Relaxed structures: amorphous Hf39Ta31Y30 oxide

A learned potential made each cell by melting and quenching, and DFT then relaxed it at 0 K.

A cell of the glass, with its volume free (Hf13O66Ta10Y10), relaxed in r2SCAN+rVV10:
99
Lattice="10.8845 0 0 0 10.8845 0 0 0 10.8845" pbc="T T T"
O 1.159 10.516 0.002
O 9.819 4.894 0.096
O 6.683 5.477 0.102
Ta 0.148 8.653 0.061
Ta 3.046 9.835 0.051
Hf 6.862 1.535 0.228
O 4.801 8.985 0.229
O 7.619 7.985 0.347
O 7.919 3.167 0.407
Hf 3.439 2.038 1.021
O 1.56 2.515 0.961
O 9.76 9.855 0.951
Y 5.423 7.079 1.066
O 4.638 3.823 1.344
Ta 7.932 9.594 1.26
O 5.457 1.412 1.534
O 0.086 7.635 1.683
O 7.978 0.641 1.849
Y 0.133 1.13 1.835
O 3.1 10.643 1.785
Y 8.395 4.775 1.946
O 1.169 5.207 1.893
O 6.201 9.378 2.36
O 6.962 6.417 2.726
O 9.681 2.672 2.795
O 8.441 8.761 2.979
O 3.62 1.929 3.137
Hf 5.319 3.053 3.105
O 7.251 3.428 3.204
Ta 0.657 6.383 3.192
O 4.722 7.555 3.322
Y 4.46 10.601 3.506
O 10.568 10.607 3.534
Hf 8.121 1.588 3.64
O 9.676 5.307 3.728
Ta 6.686 8.022 3.703
O 2.297 7.055 3.787
O 1.096 2.056 3.867
O 6.095 1.329 4.092
O 10.395 7.665 4.442
Hf 10.723 3.365 4.532
Ta 9.599 9.487 4.553
O 4.618 3.999 4.731
O 1.037 5.051 4.686
O 8.115 10.738 4.814
Ta 3.721 7.454 5.045
O 2.979 9.191 5.074
O 5.791 9.153 5.073
Y 2.85 2.348 5.2
O 7.933 7.781 5.205
O 9.011 2.359 5.372
O 4.011 0.509 5.628
Hf 9.296 6.263 5.636
O 5.508 6.433 5.615
Y 6.28 0.418 6.165
O 7.451 4.995 6.19
O 1.144 3.107 6.315
O 2.988 6.123 6.312
O 9.931 4.441 6.414
Ta 5.482 4.526 6.408
O 10.149 9.675 6.354
O 6.566 2.767 6.689
Hf 1.285 5.05 6.828
O 0.051 6.644 6.756
Hf 6.587 7.876 6.86
Ta 8.421 3.331 6.983
O 4.414 8.269 6.959
Hf 3.16 9.989 7.035
O 4.01 3.221 7.065
O 8.55 7.246 7.519
O 6.971 9.695 7.535
O 1.68 8.691 7.619
Hf 10.601 8.378 7.788
O 2.276 0.819 7.903
O 4.987 0.28 8.007
O 9.106 2.039 8.23
O 5.233 5.179 8.198
Hf 3.891 1.913 8.59
Y 3.364 7.058 8.629
O 8.332 4.392 8.703
O 1.803 5.562 8.702
O 6.15 7.643 8.894
Y 0.231 0.887 9.011
O 3.656 9.371 9.038
Hf 5.734 9.593 9.223
O 10.35 9.759 9.22
O 0.349 3.263 9.31
Y 8.208 6.502 9.611
O 5.739 2.462 9.663
O 10.322 7.352 9.735
O 3.332 3.299 10.028
Ta 9.446 3.308 9.974
Hf 5.155 4.45 10.189
O 3.646 0.718 10.337
O 7.059 10.514 10.471
O 3.975 6.033 10.584
O 9.861 1.571 10.739
Y 1.508 4.589 10.686
O 2.032 8.155 10.723

A cell of the glass, with its volume free (Hf13O66Ta10Y10), relaxed in r2SCAN+rVV10:
99
Lattice="10.8273 0 0 0 10.8273 0 0 0 10.8273" pbc="T T T"
O 8.789 8.431 0.034
O 5.769 10.078 0.002
O 2.693 10.205 0.046
Ta 1.747 8.408 0.081
O 10.098 3.483 0.213
O 1.332 6.537 0.237
O 4.857 1.59 0.423
O 6.264 7.806 0.602
Y 9.326 1.472 0.654
O 2.603 4.351 0.931
Ta 6.002 5.865 0.876
Ta 7.429 9.472 0.892
O 0.536 0.628 0.981
O 5.609 3.875 1.184
O 7.924 5.511 1.253
O 3.235 7.977 1.274
Y 9.932 6.861 1.4
O 0.449 8.667 1.486
O 7.074 0.74 1.589
Y 4.14 10.071 1.718
O 9.137 10.182 1.941
Hf 2.7 6.075 1.964
Hf 5.746 2.203 2.331
O 4.816 6.044 2.395
O 0.738 5.997 2.648
Hf 0.343 10.414 2.735
O 4.187 1.13 2.808
O 9.1 2.082 2.808
O 6.802 9.343 2.831
O 2.266 10.085 2.884
Hf 8.074 0.151 3.482
O 0.886 1.617 3.527
O 2.708 4.356 3.619
O 8.924 7.228 3.672
O 4.393 8.975 3.715
O 6.812 1.539 3.952
O 5.061 3.242 4.043
O 10.049 4.391 3.997
O 2.68 6.89 4.058
Y 2.917 2.111 4.225
Ta 10.173 2.461 4.282
O 7.405 4.512 4.35
O 0.493 8.949 4.345
O 9.854 0.226 4.436
Hf 1.183 5.355 4.493
Y 4.591 5.357 4.584
Ta 5.974 8.749 4.646
Hf 2.48 8.933 4.558
Ta 8.728 5.752 4.776
O 6.139 6.979 4.856
O 7.634 9.76 5.217
Hf 6.591 2.9 5.434
O 2.944 10.777 5.405
O 0.955 3.382 5.524
O 8.809 2.43 5.708
O 10.573 6.122 5.815
Y 9.729 8.88 5.754
O 2.677 5.354 6.216
O 5.713 1.243 6.281
O 5.58 4.327 6.337
O 5.276 9.434 6.317
O 8.236 6.346 6.502
O 2.197 8.222 6.525
O 3.246 2.385 6.559
Hf 3.922 0.472 7.022
Hf 6.999 10.557 7.146
Ta 2.087 3.717 7.194
O 9.151 10.545 7.265
O 4.562 6.812 7.678
Ta 2.66 6.918 7.701
Y 9.464 2.109 7.825
Hf 9.829 6.068 7.844
O 9.92 8.059 7.84
O 7.412 1.405 8.233
O 0.652 3.122 8.227
O 1.085 5.802 8.17
O 2.39 0.369 8.33
O 8.849 4.221 8.257
Y 5.483 4.894 8.343
O 7.308 8.993 8.401
O 5.311 10.762 8.55
O 3.145 4.262 8.74
O 5.325 2.777 9.142
Hf 9.411 9.576 9.111
Y 5.38 8.434 9.239
O 2.915 7.96 9.271
O 10.365 0.818 9.405
O 6.917 5.689 9.747
O 0.55 9.383 9.697
Ta 6.298 1.2 9.927
Ta 1.444 0.6 9.979
O 9.875 5.936 9.959
Y 1 4.444 10.195
O 2.243 2.27 10.316
Hf 8.465 4.478 10.302
O 8.048 10.77 10.274
O 7.603 2.584 10.506
O 4.567 5.567 10.455
Hf 3.984 3.391 10.641

A cell of the glass, with its volume free (Hf13O66Ta10Y10), relaxed in r2SCAN+rVV10:
99
Lattice="10.838 0 0 0 10.838 0 0 0 10.838" pbc="T T T"
O 9.692 7.316 0.021
O 8.251 10.305 0.007
O 3.607 1.778 0.196
Y 7.784 3.322 0.169
O 7.703 5.572 0.248
O 9.864 4.264 0.285
O 0.732 1.805 0.49
Y 4.346 8.126 0.464
O 6.438 8.442 0.494
Hf 9.876 0.698 0.59
Hf 4.066 3.699 0.74
O 2.017 9.149 0.687
Y 5.381 0.748 0.95
Hf 0.774 3.751 1.11
O 5.822 2.941 1.24
O 4.485 5.65 1.34
Ta 9.251 5.945 1.295
Hf 7.844 9.048 1.617
O 8.747 1.979 1.743
O 2.216 0.426 1.966
O 0.32 5.641 1.953
O 4.309 9.753 2.052
O 2.603 3.47 2.216
O 9.775 10.171 2.267
O 3.041 7.499 2.36
O 8.5 7.316 2.491
Ta 2.325 9.426 2.661
O 6.767 10.329 2.703
O 8.593 4.659 2.765
O 0.247 2.816 3.087
Ta 4.35 6.241 3.13
O 4.345 1.344 3.211
O 5.887 7.187 3.288
Hf 2.105 1.916 3.416
O 0.76 8.548 3.477
Hf 9.034 2.805 3.553
O 6.975 2.628 3.839
O 4.569 4.396 3.88
Y 0.927 6.305 3.93
Hf 5.169 10.133 3.964
O 1.231 0.155 4.076
Ta 10.349 10.18 4.126
Y 7.722 6.073 4.32
O 3.35 9.313 4.333
Ta 5.29 2.513 4.485
O 9.308 0.923 4.552
O 3.103 6.466 4.676
O 9.761 6.551 4.768
O 8.958 9.147 5.003
O 3.057 2.448 5.194
O 5.681 0.805 5.32
O 1.465 4.586 5.294
O 8.593 3.934 5.366
O 6.17 9.088 5.378
Hf 3.496 4.725 5.785
O 5.554 6.094 5.803
O 0.257 9.404 6.046
Y 7.666 10.803 5.972
O 5.187 3.474 6.197
O 0.789 6.919 6.319
Ta 9.842 7.787 6.317
Y 2.438 8.448 6.263
O 7.896 7.342 6.436
O 0.777 1.158 6.537
O 3.1 10.708 6.611
Ta 5.981 7.605 6.773
Ta 2.484 1.688 7.027
Hf 0.63 4.953 7.121
Ta 8.734 3.609 7.221
O 7.639 1.98 7.333
O 9.498 5.531 7.347
O 3.233 6.021 7.324
O 4.359 8.518 7.305
O 10.477 3.188 7.554
O 2.453 3.686 7.567
O 9.157 10.658 7.658
O 6.448 10.273 7.923
Hf 0.327 10.541 7.926
O 4.242 1.537 8.013
Hf 4.467 10.374 8.142
O 9.892 8.045 8.213
Y 5.705 3.04 8.293
O 1.694 9.075 8.28
O 6.304 7.132 8.552
O 7.618 4.263 8.691
O 1.821 0.986 8.785
O 0.999 5.782 8.908
Hf 7.86 0.428 9.097
Ta 2.916 5.389 9.127
Y 8.274 6.518 9.089
O 4.538 4.383 9.62
O 6.42 1.607 9.898
O 9.114 1.777 9.902
Y 0.807 7.949 9.907
O 3.033 7.027 9.95
O 4.08 10.177 10.102
O 0.157 10.33 10.088
O 2.193 4.302 10.641
Hf 2.179 0.324 10.693

A cell of the glass, with its volume free (Hf13O67Ta11Y9), relaxed in r2SCAN+rVV10:
100
Lattice="10.9374 0 0 0 10.9374 0 0 0 10.9374" pbc="T T T"
O 3.621 0.316 0.124
O 5.813 9.687 0.061
O 10.666 4.787 0.209
Hf 5.733 0.959 0.292
Ta 6.274 4.224 0.43
Hf 1.936 7.802 0.38
Ta 7.809 9.175 0.408
O 3.752 8.696 0.508
O 1.603 2.751 0.613
O 9.629 9.542 0.642
Hf 3.027 4.07 0.674
O 2.983 6.149 0.809
O 8.396 7.195 0.767
O 1.334 9.633 1.074
O 10.908 1.056 1.347
Hf 2.163 0.642 1.509
O 6.63 2.421 1.467
O 0.199 7.27 1.476
O 4.859 4.558 1.703
O 7.639 4.677 1.654
O 5.645 0.198 2.1
O 5.47 7.056 2.149
Hf 4.94 9.153 2.147
O 7.111 8.977 2.205
Hf 10.732 9.082 2.52
O 3.396 2.026 2.596
O 2.448 4.685 2.626
Ta 3.87 6.16 2.706
O 3.385 10.472 2.754
Y 7.52 6.62 2.9
O 9.283 2.769 2.998
O 3.202 7.888 2.988
O 9.348 10.548 3.036
Ta 7.468 2.996 3.126
Ta 10.502 1.188 3.254
O 0.943 10.742 3.356
O 9.211 7.848 3.627
Hf 4.734 0.916 3.842
O 1.008 2.446 3.837
O 6.872 1.445 4.031
Hf 2.894 3.459 4.119
O 7.194 4.517 4.226
O 0.702 8.238 4.162
O 5.222 9.747 4.251
Y 7.697 9.803 4.299
O 4.177 5.389 4.412
O 6.624 7.693 4.6
Y 2.492 9.438 4.551
O 4.698 2.816 4.745
O 9.791 1.207 5.089
O 3.323 0.549 5.352
Hf 10.221 7.576 5.426
Y 0.003 3.294 5.607
O 10.212 5.472 5.622
O 2.033 4.113 5.824
O 9.406 9.433 5.822
Y 5.732 4.524 5.943
Ta 5.463 8.349 5.964
O 3.6 8.345 6.08
O 6.662 9.778 6.406
O 1.121 9.994 6.481
Hf 10.215 0.062 6.752
O 5.766 6.674 6.801
O 0.626 1.61 6.861
O 9.164 3.398 6.858
O 8.718 7.045 6.911
O 0.778 7.232 7.029
Hf 2.371 0.751 7.074
O 6.351 2.459 7.301
Ta 9.418 5.369 7.442
Y 2.316 5.318 7.61
O 4.433 4.53 7.769
O 7.553 4.78 7.816
O 8.638 0.894 7.96
O 3.132 2.234 8.015
O 0.229 4.495 8.131
Hf 1.163 8.779 8.222
Ta 8.051 2.754 8.264
Y 6.955 10.379 8.431
O 5.276 8.796 8.507
O 2.697 10.326 8.542
Hf 4.84 2.788 8.646
O 10.573 10.031 8.631
Y 6.894 6.824 8.653
O 5.25 0.579 9.171
O 9.156 6.099 9.27
O 2.741 8.062 9.375
O 0.742 1.614 9.501
O 7.813 8.644 9.507
O 9.463 2.899 9.627
O 2.222 4.435 9.715
O 6.81 2.983 9.816
Ta 4.071 9.619 9.751
Ta 0.518 3.394 9.89
O 0.397 7.522 9.888
Y 9.991 0.481 10.317
O 6.071 5.689 10.295
O 7.731 0.222 10.697
O 4.584 2.961 10.73
Ta 10.038 6.521 10.927

A cell of the glass, with its volume free (Hf13O66Ta10Y10), relaxed in r2SCAN+rVV10:
99
Lattice="10.964 0 0 0 10.964 0 0 0 10.964" pbc="T T T"
O 6.959 2.772 0.146
O 8.733 6.253 0.136
O 10.365 3.462 0.364
O 5.243 0.384 0.642
Hf 8.446 4.108 0.774
O 4.195 4.445 0.757
Y 10.882 7.056 0.842
O 6.473 8.453 0.916
O 9.228 8.738 0.994
Y 3.642 2.272 1.059
Ta 7.001 1.231 1.396
Y 5.368 6.371 1.37
O 1.501 5.382 1.496
Ta 0.787 10.922 1.729
O 2.515 0.486 1.887
O 1.294 8.917 1.96
O 0.115 1.767 2.126
Ta 0.378 3.721 2.058
O 7.15 4.922 2.097
O 9.91 5.186 2.088
O 8.329 2.396 2.215
Ta 7.715 8.857 2.178
O 5.545 2.179 2.336
O 2.24 3.32 2.53
O 3.54 7.005 2.465
O 7.454 10.694 2.642
O 10.468 10.564 3.152
O 4.803 4.978 3.268
O 6.765 7.485 3.257
Hf 2.844 5.157 3.439
Ta 2.393 8.2 3.398
O 9.276 8.076 3.5
Hf 6.209 3.615 3.601
Y 8.491 6.027 3.556
O 1.357 6.729 3.841
O 10.753 3.675 3.891
Y 9.628 1.525 3.99
O 3.954 8.768 4.423
O 8.012 3.033 4.739
Hf 10.418 9.236 4.685
O 1.463 9.427 4.745
O 5.121 2.782 4.981
O 6.822 5.244 4.98
O 2.327 4.045 5.201
O 3.512 6.154 5.214
Y 5.455 7.167 5.252
O 9.314 5.745 5.549
O 9.463 10.676 5.601
O 10.876 1.864 5.808
Hf 0.401 3.833 5.848
O 7.571 8.219 6.049
O 6.066 0.087 6.141
Y 3.174 9.786 6.214
Ta 7.889 4.169 6.302
O 10.554 8.039 6.411
Hf 5.229 1.823 6.634
Ta 3.153 5.129 6.81
O 1.185 5.676 6.795
Ta 8.984 7.141 6.816
O 3.497 0.869 6.94
O 9.59 3.825 7.032
O 4.948 8.632 7.039
O 6.876 2.943 7.327
O 4.8 6.092 7.3
Hf 6.795 9.667 7.309
Hf 10.213 0.608 7.384
O 3.909 3.443 7.489
O 7.54 5.749 7.475
O 1.22 3.32 7.69
O 1.991 8.651 7.717
O 1.237 0.609 8.021
O 8.185 10.926 8.099
Hf 0.889 7.04 8.336
Hf 2.59 2.091 8.416
O 9.884 6.268 8.363
O 10.571 9.859 8.375
O 2.801 6.102 8.622
O 8.198 8.05 8.601
O 5.459 1.126 8.806
O 9.786 1.869 8.861
Hf 4.524 7.457 8.896
Y 10.605 3.922 9.136
Y 7.634 1.939 9.191
O 5.987 9.378 9.216
Hf 1.499 9.99 9.317
Ta 7.918 6.223 9.399
O 8.322 4.273 9.616
O 3.504 9.248 9.613
O 6.134 6.47 9.817
O 3.017 0.677 9.944
Ta 4.778 10.709 9.918
O 0.719 5.711 10.031
O 0.582 8.248 10.041
Y 9.137 9.756 9.966
O 2.38 3.248 10.165
Hf 2.68 5.236 10.688
O 3.822 6.903 10.739
O 7.883 0.363 10.888
O 0.302 10.765 10.894

A cell of the glass, with its volume free (Hf12O64Ta10Y10), relaxed in r2SCAN+rVV10:
96
Lattice="10.7007 0 0 0 10.7007 0 0 0 10.7007" pbc="T T T"
Hf 3.84 1.489 0.509
O 4.73 5.627 0.562
O 8.121 6.786 0.707
Ta 5.155 9.337 0.717
O 5.267 2.9 0.864
O 2.859 3.609 0.871
O 10.516 4.051 0.915
O 3.33 8.564 0.878
Hf 0.748 10.546 0.868
O 8.231 2.537 0.978
O 9.928 9.004 1.076
O 4.872 0.165 1.722
Hf 8.145 8.661 1.696
O 5.982 7.957 1.776
O 7.967 0.018 1.942
O 2.432 1.008 1.879
O 10.483 1.274 1.888
O 0.422 6.686 2.019
Hf 4.697 4.339 2.16
Y 1.227 2.932 2.28
Hf 2.19 7.569 2.435
O 1.379 9.433 2.503
O 3.482 5.979 2.889
Y 8.528 1.781 3.042
O 6.167 5.19 3.18
O 8.884 7.743 3.298
Hf 2.694 10.563 3.62
O 3.726 3.522 3.732
O 8.846 4.614 3.667
Hf 10.299 6.046 3.74
O 3.617 8.723 3.654
O 0.94 4.461 3.815
Y 5.244 7.182 3.846
O 1.615 1.606 4.257
O 1.46 6.975 4.298
O 6.507 9.091 4.279
O 4.437 0.583 4.485
O 7.009 2.714 4.575
Hf 2.66 5.088 4.678
O 9.561 0.949 4.856
Ta 7.341 4.588 4.909
Hf 8.199 8.19 5.125
O 1.605 9.968 5.327
O 6.96 6.666 5.38
O 9.708 6.86 5.491
Y 4.889 2.553 5.631
O 3.705 6.62 5.57
Ta 5.503 10.125 5.605
Ta 0.555 0.916 5.679
O 5.548 4.599 5.776
O 6.971 0.331 6.126
O 3.041 3.679 6.244
Y 1.837 7.811 6.341
O 10.577 2.711 6.511
O 8.32 4.484 6.503
O 1.187 5.383 6.452
O 5.336 8.627 6.769
O 8.507 8.71 6.993
O 4.513 0.573 7.059
Y 8.472 1.77 7.083
O 10.408 0.019 7.177
O 1.94 1.538 7.226
Ta 1.393 3.678 7.182
Y 5.11 6.215 7.198
O 6.421 2.721 7.58
Y 9.051 6.419 7.583
O 0.23 7.911 7.796
O 2.7 9.405 8.055
Ta 3.114 0.578 8.383
O 3.074 6.773 8.36
O 6.905 6.714 8.485
Y 6.821 9.061 8.459
O 8.239 0.014 8.581
Ta 10.015 9.482 8.584
O 4.754 4.713 8.875
O 1.649 4.021 8.972
O 4.032 2.239 9.202
O 9.134 2.47 9.196
Ta 5.862 3.042 9.301
O 9.662 5.354 9.378
O 8.905 8.179 9.371
Ta 2.902 8.172 9.627
O 5.018 7.952 9.785
O 6.457 1.383 9.918
O 4.32 10.402 9.906
O 10.116 0.128 10.048
O 1.073 8.897 10.003
O 2.071 0.803 10.077
O 7.128 4.404 10.11
Hf 3.084 4.948 10.057
Ta 9.096 3.832 10.448
Hf 6.441 6.346 10.438
Hf 8.209 0.741 10.622
O 2.094 6.599 10.677
Y 10.43 7.023 10.698
O 6.983 9.557 10.677
